Relaxed structures from a DFT study of an O vacancy in amorphous In-Ga oxide (In:Ga = 1:5)

They can include metastable forms and reference structures, such as a clean host or a free molecule. Learned potentials proposed many of the starting structures, and made any amorphous part.

A periodic cell (Ga60In12O107, charge +2), relaxed in HSE06:
179
Lattice="13.0556 0 0 0 13.0556 0 0 0 13.0556" pbc="T T T"
In 8.071 7.504 0.096
O 1.593 11.448 0.101
O 9.115 11.745 0.156
O 12.928 7.987 0.308
Ga 11.464 6.836 0.472
O 11.827 5.042 0.589
Ga 0.517 4.524 0.747
O 0.384 2.66 0.773
In 2.013 7.753 0.782
Ga 4.652 9.236 0.786
O 5.759 3.351 0.975
O 7.244 5.704 1.044
O 4.044 0.669 1.119
Ga 4.074 2.456 1.12
Ga 5.491 5.179 1.142
O 2.075 5.615 1.053
O 8.858 9.07 1.247
O 4.005 10.937 1.297
O 12.041 10.897 1.422
O 6.543 12.515 1.399
O 9.206 3.663 1.475
O 10.222 0.498 1.639
Ga 2.134 10.92 1.779
O 3.874 8.18 2.045
Ga 12.465 9.168 1.976
O 11.272 7.681 2.111
Ga 4.842 12.463 2.112
O 1.327 9.279 2.183
In 8.489 12.196 2.207
O 0.027 0.439 2.308
Ga 8.187 4.935 2.347
O 3.053 3.276 2.357
Ga 0.227 2.349 2.617
Ga 11.582 12.415 2.571
O 0.482 4.341 2.737
O 4.62 5.642 2.675
In 9.678 2.129 2.765
Ga 2.78 5.101 2.757
O 6.763 7.712 2.843
Ga 7.984 9.021 2.951
Ga 5.035 7.394 3.285
O 7.472 10.74 3.298
O 10.164 11.458 3.342
O 2.13 11.854 3.312
O 11.559 2.607 3.49
O 8.275 0.847 3.567
O 9.295 5.815 3.552
O 1.473 6.798 3.635
Ga 10.473 7.232 3.666
O 7.507 3.971 3.828
O 12.3 9.398 3.911
O 4.794 11.976 3.878
Ga 0.923 0.059 4.014
O 1.404 1.883 4.025
Ga 0.273 5.548 4.121
O 9.463 8.717 4.058
O 4.797 2.133 4.24
Ga 3.075 2.709 4.311
In 1.169 8.671 4.486
Ga 10.656 10.1 4.497
O 12.217 12.675 4.511
O 2.822 4.581 4.574
Ga 6.231 11.044 4.612
O 11.762 6.467 4.758
Ga 6.084 3.185 4.852
Ga 3.247 11.573 4.925
Ga 8.655 4.861 5.027
O 4.196 7.221 4.967
O 5.831 9.365 5.003
Ga 11.707 3.314 5.15
O 2.816 9.729 5.139
Ga 8.004 0.577 5.339
O 9.897 3.613 5.515
O 0.098 4.335 5.546
O 1.903 12.693 5.621
O 5.489 4.697 5.743
Ga 3.829 5.61 5.846
Ga 4.333 8.866 5.833
O 6.922 12.249 5.861
O 7.377 2.239 6.005
Ga 11.269 12.676 6.062
O 9.665 0.611 6.187
O 10.704 10.917 6.172
O 8.043 5.731 6.437
O 2.73 2.626 6.458
Ga 11.825 7.291 6.483
O 0.373 8.176 6.452
O 10.336 8.368 6.543
O 11.643 2.221 6.612
O 4.236 11.608 6.57
Ga 1.441 3.905 6.77
Ga 9.776 2.342 6.913
O 2.294 5.482 6.979
Ga 6.323 5.475 7.269
Ga 1.326 12.346 7.28
Ga 5.719 12.595 7.309
O 5.165 1.298 7.369
O 12.626 12.925 7.38
O 4.524 9.078 7.643
O 4.579 6.269 7.664
In 8.986 7.113 7.747
O 11.149 6.21 7.784
Ga 10.416 9.938 7.755
Ga 3.453 1.715 7.882
Ga 6.939 2.136 7.86
O 1.87 10.76 7.948
Ga 12.738 1.691 7.964
O 6.218 3.822 8.239
O 7.365 0.362 8.339
O 0.713 3.154 8.327
In 0.835 8.998 8.325
Ga 3.741 10.662 8.268
O 6.932 6.879 8.39
O 1.94 0.629 8.477
O 8.881 2.642 8.452
O 9.019 9.064 8.62
Ga 2.755 6.076 8.668
Ga 5.412 7.867 8.748
O 11.868 9.429 8.814
O 10.184 11.735 8.775
O 2.433 7.857 8.924
O 5.118 11.806 8.884
O 11.534 1.422 9.276
O 0.904 5.64 9.436
Ga 8.608 12.584 9.387
O 9.194 5.812 9.484
Ga 11.036 5.809 9.55
O 3.994 2.333 9.583
Ga 5.001 3.915 9.623
Ga 11.348 12.736 9.827
O 3.519 4.924 9.922
O 6.325 9.213 9.854
Ga 0.371 3.915 10.105
O 11.561 4.145 10.05
Ga 8.122 9.429 10.131
O 3.475 10.249 10.181
Ga 1.299 0.501 10.274
In 10.074 2.634 10.269
O 4.492 7.481 10.337
Ga 5.88 10.95 10.284
O 7.75 11.293 10.339
O 13.052 12.225 10.403
O 0.684 8.736 10.541
Ga 7.868 5.255 10.595
Ga 11.891 8.937 10.609
O 9.687 0.427 10.694
Ga 2.913 8.503 10.7
O 11.749 7.035 10.812
O 0.583 2.103 10.928
O 6.338 4.151 10.855
Ga 0.59 6.748 10.894
O 2.834 0.168 11.198
Ga 3.955 1.609 11.311
O 7.227 6.725 11.403
O 8.795 3.921 11.601
O 8.924 8.89 11.65
O 5.709 1.328 11.741
O 0.82 4.732 11.842
O 2.19 7.011 11.762
Ga 5.517 7.206 11.775
O 11.271 10.13 11.854
O 5.45 11.607 11.937
In 2.947 4.986 11.969
In 3.339 11.338 12.022
O 10.826 2.633 12.338
Ga 12.527 1.903 12.447
In 7.023 2.881 12.41
O 3.455 2.976 12.447
O 11.724 0.228 12.457
O 3.235 9.162 12.579
In 12.715 11.479 12.559
Ga 9.817 0.397 12.727
Ga 6.499 12.995 12.693
O 8.052 1.095 12.796
O 4.649 5.904 12.76
Ga 9.614 10.063 12.861
Ga 10.162 4.314 13.008
O 9.781 6.243 13.017
O 6.063 8.512 12.984

A periodic cell (Ga60In12O107), relaxed in r2SCAN:
179
Lattice="13.0556 0 0 0 13.0556 0 0 0 13.0556" pbc="T T T"
O 0.153 6.915 0.028
O 11.383 9.006 0.037
In 7.9 7.832 0.122
O 1.536 11.463 0.061
O 9.316 11.852 0.197
O 7.754 1.094 0.279
O 11.575 5.007 0.263
Ga 11.329 6.979 0.274
O 9.543 6.579 0.508
Ga 0.352 4.707 0.627
Ga 4.566 9.223 0.704
O 0.168 2.8 0.763
In 2.019 7.613 0.758
O 5.805 3.317 0.925
O 4.588 0.583 1.022
O 2.179 5.443 1
Ga 4.182 2.374 1.071
Ga 5.579 5.125 1.116
O 7.176 5.915 1.076
O 8.691 9.377 1.339
O 6.53 11.929 1.345
O 9.232 3.67 1.354
O 3.887 10.824 1.389
O 12.066 11.174 1.44
O 10.132 0.687 1.735
Ga 8.773 5.409 1.725
Ga 1.995 10.873 1.726
O 3.785 8.067 1.906
O 1.131 9.226 1.938
Ga 12.287 9.369 1.915
O 11.631 7.581 2.117
Ga 4.896 12.191 2.162
In 8.444 12.164 2.203
O 13.053 0.58 2.294
O 3.087 3.04 2.33
Ga 0.079 2.478 2.615
Ga 2.842 4.868 2.628
O 4.637 5.54 2.628
Ga 11.493 12.616 2.596
O 0.376 4.453 2.669
O 6.523 8.037 2.677
In 9.329 2.281 2.912
Ga 7.917 9.115 3.034
Ga 4.933 7.324 3.172
O 10.137 11.524 3.318
O 2.052 11.834 3.27
O 9.347 5.892 3.413
O 11.413 2.661 3.53
O 8.025 0.763 3.56
Ga 10.599 7.273 3.576
O 7.574 10.809 3.62
O 1.45 6.887 3.721
O 7.646 3.708 3.768
O 12.236 9.53 3.883
O 4.78 11.892 3.948
Ga 0.896 0.123 3.967
O 1.315 1.964 4.049
O 9.492 8.695 3.985
Ga 0.292 5.585 4.131
O 4.772 2.076 4.313
Ga 3.038 2.643 4.398
O 2.781 4.545 4.47
In 1.028 8.708 4.546
Ga 10.566 10.159 4.472
O 12.188 12.758 4.491
Ga 6.158 3.108 4.774
Ga 8.591 4.914 4.807
O 11.767 6.5 4.796
Ga 6.199 10.988 4.796
O 4.168 7.177 4.873
Ga 3.187 11.541 4.929
O 2.807 9.689 5.073
Ga 11.654 3.337 5.201
O 5.902 9.3 5.233
Ga 7.935 0.471 5.34
O 9.862 3.757 5.502
O 0.084 4.334 5.556
O 5.517 4.668 5.593
O 1.895 12.734 5.577
Ga 3.805 5.535 5.729
Ga 4.295 8.781 5.812
O 7.419 2.182 6.037
O 6.89 12.2 6.015
Ga 11.217 12.712 6.027
O 9.635 0.658 6.058
O 10.552 10.989 6.12
O 8.034 5.802 6.269
O 2.677 2.684 6.459
Ga 11.798 7.299 6.515
O 0.309 8.247 6.546
O 10.326 8.415 6.561
O 4.21 11.588 6.58
O 11.49 2.304 6.734
Ga 9.567 2.412 6.771
Ga 1.327 3.894 6.881
O 2.276 5.445 6.995
Ga 6.356 5.49 7.116
O 5.139 1.308 7.301
Ga 1.306 12.379 7.252
O 12.588 12.921 7.34
O 4.608 6.273 7.438
Ga 5.677 12.601 7.407
O 4.425 9.002 7.651
Ga 10.336 9.987 7.71
Ga 3.451 1.735 7.831
O 11.106 6.24 7.827
In 9.034 7.051 7.784
O 1.826 10.736 7.818
Ga 6.901 2.133 7.875
Ga 12.468 1.631 8.121
O 6.188 3.863 8.139
Ga 3.671 10.634 8.228
O 6.948 6.881 8.301
O 7.248 0.372 8.422
O 2.029 0.624 8.41
O 8.797 2.634 8.394
O 0.537 3.117 8.399
Ga 3.056 6.194 8.516
In 0.703 9.077 8.478
Ga 5.598 8.033 8.719
O 9.082 9.018 8.703
O 11.921 10.079 8.714
O 9.975 11.778 8.726
O 5.022 11.779 8.94
O 2.254 7.752 8.963
O 11.442 0.979 9.454
O 4.04 2.37 9.52
O 9.267 5.74 9.502
Ga 8.56 12.702 9.505
Ga 5.039 3.961 9.57
O 0.125 5.722 9.647
Ga 11.649 11.855 9.589
Ga 11.189 5.807 9.651
O 3.497 4.929 9.81
O 6.397 9.304 9.842
In 10.034 2.412 10.148
O 3.31 10.13 10.069
Ga 1.341 0.557 10.19
Ga 0.201 3.862 10.215
O 4.575 7.425 10.176
Ga 8.216 9.561 10.183
O 0.32 12.122 10.25
O 11.368 3.99 10.27
Ga 5.892 11.033 10.354
O 7.722 11.363 10.441
O 0.452 8.692 10.634
Ga 7.983 5.245 10.662
Ga 2.956 8.373 10.652
O 6.407 4.153 10.804
O 9.017 0.767 10.908
O 0.559 2.07 10.918
O 2.864 0.185 11.142
O 11.394 7.159 11.086
Ga 4.043 1.559 11.19
Ga 0.445 6.768 11.168
Ga 11.773 9.059 11.175
O 11.283 10.878 11.301
O 7.315 6.772 11.378
O 5.8 1.233 11.567
O 2.285 6.904 11.627
O 8.852 3.84 11.663
Ga 5.544 7.082 11.672
O 9.002 9.069 11.729
O 0.911 4.579 11.819
In 3.129 11.256 11.839
In 2.971 4.88 11.939
O 5.23 11.577 11.96
In 7.042 2.795 12.343
O 10.789 2.057 12.395
O 3.539 2.86 12.407
O 3.153 9.13 12.501
Ga 12.691 1.576 12.551
In 12.661 12.056 12.606
O 4.715 5.792 12.677
Ga 9.489 0.596 12.811
O 5.928 8.543 12.79
Ga 10.32 3.793 12.891
Ga 6.151 13.016 12.922
Ga 9.816 10.135 13.015

A periodic cell (Ga60In12O107), relaxed in HSE06:
179
Lattice="13.0556 0 0 0 13.0556 0 0 0 13.0556" pbc="T T T"
O 0.146 6.933 0.006
O 1.556 11.476 0.043
In 7.906 7.808 0.108
O 11.357 9.007 0.055
O 7.75 1.088 0.249
O 9.329 11.843 0.215
O 11.585 4.999 0.256
Ga 11.332 6.967 0.284
O 9.546 6.566 0.519
Ga 0.355 4.683 0.626
In 2.014 7.611 0.737
Ga 4.557 9.212 0.693
O 0.161 2.788 0.773
O 5.81 3.316 0.901
O 4.591 0.58 1.026
O 2.159 5.449 1.01
Ga 4.189 2.37 1.056
Ga 5.589 5.121 1.103
O 7.178 5.923 1.104
O 8.661 9.343 1.337
O 9.256 3.676 1.379
O 3.896 10.81 1.389
O 12.095 11.167 1.438
O 6.535 11.95 1.35
O 10.127 0.683 1.733
Ga 8.775 5.407 1.741
Ga 2.001 10.869 1.706
O 3.778 8.048 1.883
O 1.137 9.224 1.879
Ga 12.307 9.361 1.919
O 11.633 7.58 2.121
Ga 4.896 12.18 2.158
In 8.443 12.174 2.213
O 13.043 0.584 2.298
O 3.107 3.036 2.321
Ga 0.074 2.476 2.626
Ga 2.86 4.852 2.612
O 4.638 5.537 2.607
Ga 11.495 12.606 2.578
O 0.362 4.45 2.676
O 6.508 8.041 2.728
In 9.35 2.277 2.912
Ga 7.912 9.11 3.042
Ga 4.918 7.316 3.161
O 10.143 11.505 3.284
O 2.051 11.823 3.255
O 9.344 5.897 3.425
O 11.411 2.661 3.547
O 8.061 0.768 3.571
Ga 10.603 7.271 3.58
O 7.571 10.809 3.611
O 7.652 3.709 3.785
O 1.431 6.91 3.772
O 12.255 9.526 3.886
O 4.777 11.876 3.941
Ga 0.895 0.109 3.953
O 1.331 1.948 4.031
O 9.505 8.702 3.972
Ga 0.293 5.586 4.133
O 4.771 2.093 4.33
Ga 3.037 2.647 4.401
O 2.79 4.55 4.456
Ga 10.578 10.163 4.455
O 12.184 12.74 4.476
In 1.015 8.705 4.613
Ga 6.16 3.119 4.78
Ga 8.591 4.918 4.818
O 11.764 6.501 4.806
Ga 6.206 10.997 4.795
O 4.176 7.183 4.869
Ga 3.185 11.531 4.924
O 2.804 9.682 5.084
Ga 11.648 3.352 5.209
Ga 7.946 0.486 5.35
O 5.915 9.327 5.282
O 9.86 3.767 5.517
O 0.088 4.333 5.555
O 5.518 4.676 5.595
O 1.885 12.709 5.563
Ga 3.808 5.541 5.723
Ga 4.305 8.784 5.811
O 7.415 2.185 6.042
O 6.883 12.223 6.004
Ga 11.221 12.709 6.015
O 9.646 0.667 6.064
O 10.543 10.991 6.101
O 8.036 5.805 6.279
O 2.666 2.685 6.461
Ga 11.779 7.297 6.526
O 0.289 8.243 6.579
O 10.312 8.411 6.565
O 4.203 11.598 6.58
O 11.488 2.33 6.742
Ga 9.577 2.419 6.782
Ga 1.324 3.898 6.889
O 2.288 5.437 6.998
Ga 6.355 5.5 7.115
Ga 1.305 12.386 7.246
O 5.135 1.31 7.327
O 12.597 12.95 7.308
O 4.608 6.274 7.428
Ga 5.673 12.606 7.402
O 4.413 8.997 7.654
Ga 10.339 9.99 7.695
Ga 3.445 1.743 7.832
In 9.027 7.057 7.795
O 1.825 10.743 7.815
Ga 6.905 2.136 7.874
O 11.092 6.259 7.85
Ga 12.468 1.639 8.112
O 6.193 3.868 8.137
Ga 3.67 10.634 8.219
O 6.943 6.905 8.281
O 7.252 0.376 8.419
O 2.022 0.632 8.404
O 8.802 2.625 8.401
O 0.534 3.123 8.405
Ga 3.067 6.202 8.509
In 0.706 9.094 8.488
Ga 5.607 8.057 8.721
O 9.101 9.023 8.711
O 11.94 10.114 8.656
O 9.979 11.778 8.727
O 5.034 11.761 8.927
O 2.241 7.744 8.975
O 11.443 0.988 9.436
O 4.025 2.391 9.518
O 9.254 5.742 9.509
Ga 8.569 12.709 9.495
Ga 5.045 3.964 9.565
Ga 11.653 11.828 9.586
O 0.101 5.714 9.678
Ga 11.173 5.809 9.668
O 3.524 4.955 9.816
O 6.41 9.317 9.843
In 10.047 2.398 10.147
O 3.287 10.135 10.058
Ga 1.333 0.562 10.186
Ga 0.183 3.857 10.23
O 4.588 7.447 10.179
Ga 8.228 9.576 10.178
O 0.315 12.133 10.236
O 11.353 3.987 10.278
Ga 5.907 11.046 10.347
O 7.731 11.372 10.43
Ga 2.967 8.374 10.646
O 0.417 8.686 10.618
Ga 7.988 5.226 10.672
O 6.42 4.13 10.792
O 9.036 0.76 10.902
O 0.542 2.063 10.924
O 2.863 0.191 11.123
O 11.368 7.16 11.099
Ga 4.033 1.569 11.181
Ga 0.441 6.784 11.163
Ga 11.757 9.041 11.214
O 11.309 10.862 11.289
O 7.306 6.742 11.393
O 5.782 1.234 11.57
O 2.282 6.91 11.628
O 8.846 3.832 11.684
Ga 5.541 7.075 11.675
O 8.985 9.077 11.734
O 0.928 4.558 11.826
In 3.134 11.262 11.815
In 2.968 4.884 11.931
O 5.229 11.582 11.948
In 7.036 2.78 12.326
O 10.786 2.05 12.406
O 3.541 2.866 12.402
O 3.16 9.136 12.483
Ga 12.684 1.564 12.559
In 12.669 12.038 12.601
O 4.716 5.775 12.666
Ga 9.486 0.585 12.807
O 5.928 8.515 12.808
Ga 10.32 3.786 12.901
Ga 6.14 13.019 12.923
Ga 9.785 10.115 13.045

A periodic cell (Ga60In12O107), relaxed in r2SCAN:
179
Lattice="13.0556 0 0 0 13.0556 0 0 0 13.0556" pbc="T T T"
O 1.561 11.521 0.021
In 7.875 7.769 0.068
O 11.58 5.084 0.274
Ga 11.333 7.064 0.333
O 11.366 9.09 0.275
O 9.345 11.75 0.301
O 9.535 6.54 0.511
Ga 0.342 4.731 0.59
In 2.021 7.619 0.74
Ga 4.533 9.257 0.713
O 0.133 2.836 0.778
O 5.829 3.328 0.937
O 4.623 0.608 0.996
O 2.147 5.456 0.965
Ga 4.185 2.385 1.087
Ga 5.54 5.131 1.129
O 7.102 6.018 1.21
O 9.137 3.708 1.344
O 8.572 9.298 1.308
O 3.852 10.875 1.35
O 6.561 11.99 1.371
O 12.41 11.17 1.61
Ga 1.891 10.933 1.733
O 10.161 0.681 1.763
Ga 8.707 5.439 1.787
O 3.794 8.072 1.902
O 1.173 9.204 1.967
Ga 12.298 9.314 2.009
Ga 4.894 12.226 2.148
O 11.721 7.453 2.185
O 0.004 0.655 2.3
O 3.081 3.046 2.344
In 8.463 12.098 2.258
Ga 0.081 2.52 2.639
Ga 2.715 4.862 2.647
O 4.55 5.521 2.62
Ga 11.546 12.605 2.565
O 0.486 4.473 2.694
In 9.34 2.285 2.896
Ga 7.948 9.066 3.027
O 6.498 8.03 3.097
Ga 4.882 7.271 3.17
O 10.203 11.416 3.247
O 2.057 11.916 3.245
O 11.399 2.782 3.516
O 9.344 5.868 3.452
O 8.083 0.727 3.579
Ga 10.621 7.223 3.601
O 1.523 6.851 3.731
O 7.536 10.722 3.7
O 7.638 3.692 3.789
O 9.543 8.675 3.932
O 12.27 9.447 3.94
O 4.791 11.918 3.933
Ga 0.878 0.175 3.969
O 1.31 2.011 4.086
Ga 0.3 5.609 4.162
O 4.771 2.074 4.335
Ga 3.048 2.665 4.42
O 2.815 4.566 4.514
In 1.142 8.704 4.517
Ga 10.609 10.117 4.5
O 12.157 12.79 4.463
Ga 6.147 3.109 4.805
Ga 8.575 4.892 4.838
O 11.766 6.451 4.829
Ga 6.083 10.784 4.823
O 4.279 7.3 4.937
Ga 3.181 11.611 4.891
O 2.858 9.753 5.042
Ga 11.633 3.398 5.217
Ga 7.9 0.413 5.354
O 9.835 3.751 5.567
O 0.101 4.346 5.571
O 5.517 4.69 5.609
Ga 4.555 9.042 5.648
O 1.862 12.756 5.566
Ga 3.833 5.628 5.734
O 7.398 2.141 6.047
O 6.83 12.123 5.985
Ga 11.233 12.731 6.032
O 9.605 0.611 6.11
O 10.639 10.977 6.136
O 8.014 5.824 6.268
O 2.682 2.668 6.491
Ga 11.792 7.353 6.505
O 0.35 8.218 6.47
O 10.286 8.427 6.488
O 4.091 11.701 6.62
O 11.505 2.294 6.696
Ga 9.584 2.367 6.808
Ga 1.381 3.937 6.863
O 2.311 5.493 6.992
Ga 6.362 5.48 7.143
Ga 1.311 12.373 7.244
O 12.623 12.975 7.282
O 5.128 1.307 7.358
Ga 5.647 12.593 7.369
O 4.643 6.297 7.49
O 4.561 9.079 7.547
In 9.034 7.068 7.747
Ga 10.339 9.994 7.721
O 11.099 6.26 7.787
Ga 3.417 1.707 7.875
Ga 6.89 2.113 7.881
O 1.803 10.74 7.868
Ga 12.596 1.674 8.026
O 6.186 3.846 8.148
Ga 3.678 10.629 8.214
O 6.963 6.864 8.338
O 7.275 0.345 8.402
O 8.793 2.602 8.435
O 0.588 3.185 8.397
In 0.761 9.006 8.388
O 1.936 0.634 8.456
Ga 3.078 6.194 8.539
O 8.987 9.062 8.623
Ga 5.563 7.996 8.688
O 11.798 9.415 8.722
O 10.111 11.747 8.727
O 2.329 7.791 8.922
O 5.05 11.766 8.918
O 11.516 1.191 9.38
Ga 8.574 12.6 9.405
O 4.003 2.35 9.549
O 9.254 5.777 9.475
Ga 5.013 3.926 9.569
Ga 11.192 5.847 9.605
O 0.144 5.797 9.652
O 3.474 4.903 9.806
O 6.357 9.248 9.875
O 3.376 10.15 10.076
Ga 11.297 12.45 10.064
In 10.028 2.464 10.189
Ga 0.199 3.91 10.185
O 11.378 4.05 10.192
O 4.539 7.414 10.162
Ga 8.174 9.499 10.167
Ga 1.267 0.488 10.26
Ga 5.886 10.997 10.327
O 7.726 11.322 10.391
O 0.099 12.146 10.364
Ga 7.916 5.257 10.563
Ga 2.932 8.407 10.648
O 0.509 8.781 10.63
Ga 11.683 9.05 10.557
O 9.562 0.392 10.774
O 6.375 4.134 10.791
O 0.533 2.044 10.966
O 11.373 7.242 10.992
O 2.854 0.158 11.124
Ga 4.024 1.547 11.225
Ga 0.42 6.884 11.154
O 11.112 10.7 11.243
O 7.246 6.731 11.377
O 5.796 1.25 11.572
O 8.804 3.906 11.607
O 2.276 6.915 11.606
Ga 5.485 7.094 11.673
O 8.956 8.987 11.706
O 0.902 4.545 11.803
In 2.949 4.879 11.929
In 3.217 11.273 11.881
O 5.308 11.578 11.957
O 10.712 2.313 12.335
In 7.057 2.804 12.356
O 3.533 2.864 12.426
O 11.74 0.118 12.489
Ga 12.538 1.778 12.503
O 3.138 9.144 12.495
In 12.661 11.332 12.54
O 4.694 5.779 12.676
Ga 9.801 0.457 12.84
O 5.89 8.516 12.834
Ga 10.222 3.986 12.895
Ga 6.263 13.016 12.887
O 7.933 1.028 13.049
O 0.136 6.987 13.039
Ga 9.772 10.043 12.99

A periodic cell (Ga60In12O107), relaxed in HSE06:
179
Lattice="13.0556 0 0 0 13.0556 0 0 0 13.0556" pbc="T T T"
O 1.569 11.509 0.009
In 7.882 7.754 0.062
O 11.586 5.082 0.269
O 11.339 9.064 0.304
O 9.345 11.738 0.32
Ga 11.339 7.057 0.37
O 9.539 6.532 0.525
Ga 0.344 4.72 0.587
In 2.017 7.62 0.722
Ga 4.527 9.252 0.694
O 0.123 2.831 0.785
O 5.834 3.333 0.911
O 4.628 0.612 0.998
O 2.133 5.468 0.972
Ga 4.194 2.388 1.071
Ga 5.548 5.134 1.115
O 7.107 6.019 1.22
O 8.553 9.269 1.32
O 3.868 10.867 1.347
O 9.163 3.718 1.375
O 6.564 12.012 1.37
O 12.372 11.166 1.591
Ga 1.924 10.916 1.715
O 10.149 0.682 1.758
Ga 8.708 5.443 1.804
O 3.798 8.068 1.885
O 1.172 9.207 1.913
Ga 12.311 9.311 2.003
Ga 4.897 12.225 2.141
O 11.733 7.447 2.209
O 13.045 0.653 2.304
O 3.103 3.049 2.333
In 8.456 12.101 2.267
Ga 0.078 2.518 2.645
Ga 2.732 4.854 2.632
O 4.553 5.53 2.598
Ga 11.536 12.604 2.556
O 0.481 4.469 2.698
In 9.354 2.28 2.896
Ga 7.944 9.054 3.043
Ga 4.881 7.275 3.164
O 6.51 8.005 3.167
O 2.051 11.9 3.23
O 10.193 11.431 3.254
O 11.398 2.774 3.529
O 9.337 5.88 3.469
O 8.109 0.73 3.587
Ga 10.622 7.225 3.616
O 7.522 10.717 3.688
O 7.646 3.692 3.807
O 1.502 6.871 3.768
O 9.558 8.688 3.933
O 12.287 9.461 3.933
O 4.779 11.914 3.922
Ga 0.877 0.16 3.952
O 1.328 1.993 4.061
Ga 0.298 5.608 4.16
O 4.772 2.089 4.348
Ga 3.049 2.668 4.415
O 2.824 4.568 4.498
Ga 10.624 10.132 4.487
O 12.157 12.78 4.457
In 1.121 8.699 4.564
Ga 6.151 3.117 4.81
O 11.765 6.452 4.84
Ga 6.076 10.792 4.818
Ga 8.578 4.894 4.851
O 4.269 7.298 4.928
Ga 3.175 11.598 4.881
O 2.842 9.746 5.045
Ga 11.628 3.401 5.223
Ga 7.909 0.42 5.36
O 9.835 3.75 5.577
O 0.103 4.338 5.566
O 5.52 4.694 5.612
Ga 4.545 9.035 5.643
O 1.853 12.734 5.551
Ga 3.837 5.628 5.727
O 6.826 12.134 5.976
Ga 11.238 12.724 6.026
O 9.613 0.61 6.117
O 7.396 2.137 6.052
O 10.649 10.969 6.134
O 8.021 5.814 6.285
O 2.671 2.662 6.489
Ga 11.778 7.346 6.518
O 0.33 8.218 6.493
O 10.273 8.415 6.508
O 4.089 11.702 6.612
O 11.502 2.304 6.7
Ga 9.589 2.366 6.816
Ga 1.377 3.933 6.864
O 2.324 5.475 6.992
Ga 6.362 5.486 7.143
Ga 1.313 12.38 7.235
O 12.629 12.991 7.269
O 5.127 1.304 7.38
Ga 5.642 12.593 7.36
O 4.644 6.296 7.48
O 4.559 9.079 7.542
Ga 10.345 9.985 7.721
O 11.089 6.259 7.799
In 9.028 7.068 7.763
Ga 3.414 1.713 7.874
Ga 6.894 2.111 7.881
O 1.801 10.744 7.856
Ga 12.585 1.679 8.025
O 6.191 3.845 8.146
Ga 3.677 10.628 8.202
O 6.956 6.888 8.316
O 7.28 0.345 8.401
O 8.802 2.587 8.444
O 0.585 3.18 8.398
In 0.772 9.016 8.389
O 1.942 0.631 8.454
Ga 3.089 6.193 8.529
O 9.006 9.058 8.646
Ga 5.569 8.016 8.692
O 11.816 9.437 8.716
O 10.113 11.741 8.734
O 2.323 7.779 8.919
O 5.056 11.751 8.903
O 11.512 1.188 9.374
Ga 8.581 12.605 9.4
O 3.991 2.367 9.546
O 9.245 5.778 9.483
Ga 5.022 3.928 9.567
Ga 11.187 5.849 9.61
O 0.138 5.784 9.674
O 3.504 4.927 9.814
O 6.367 9.263 9.873
O 3.35 10.153 10.06
Ga 11.297 12.446 10.062
In 10.04 2.458 10.194
Ga 0.189 3.91 10.191
O 11.371 4.047 10.184
O 4.546 7.439 10.166
Ga 8.181 9.512 10.174
Ga 1.262 0.498 10.254
Ga 5.896 11.01 10.319
O 7.729 11.331 10.384
O 0.093 12.166 10.371
Ga 11.697 9.061 10.543
Ga 7.926 5.247 10.582
Ga 2.926 8.406 10.637
O 0.519 8.778 10.611
O 9.574 0.387 10.771
O 6.391 4.116 10.779
O 0.517 2.043 10.964
O 11.377 7.26 10.957
O 2.845 0.167 11.121
Ga 0.409 6.898 11.148
Ga 4.011 1.558 11.218
O 11.144 10.694 11.258
O 7.241 6.714 11.388
O 5.776 1.253 11.573
O 8.8 3.903 11.63
O 2.269 6.921 11.609
Ga 5.484 7.095 11.673
O 8.938 9.004 11.723
O 0.918 4.522 11.81
In 3.207 11.274 11.849
In 2.946 4.889 11.923
O 5.294 11.585 11.942
O 10.709 2.32 12.33
In 7.05 2.791 12.338
O 3.534 2.874 12.42
O 11.732 0.13 12.501
Ga 12.528 1.786 12.503
O 3.143 9.151 12.478
In 12.663 11.364 12.55
O 4.696 5.771 12.664
Ga 9.792 0.442 12.84
O 5.893 8.499 12.845
Ga 10.221 3.984 12.91
Ga 6.25 13.018 12.882
O 7.926 1.021 13.012
O 0.13 6.993 13.026
Ga 9.762 10.025 13.027
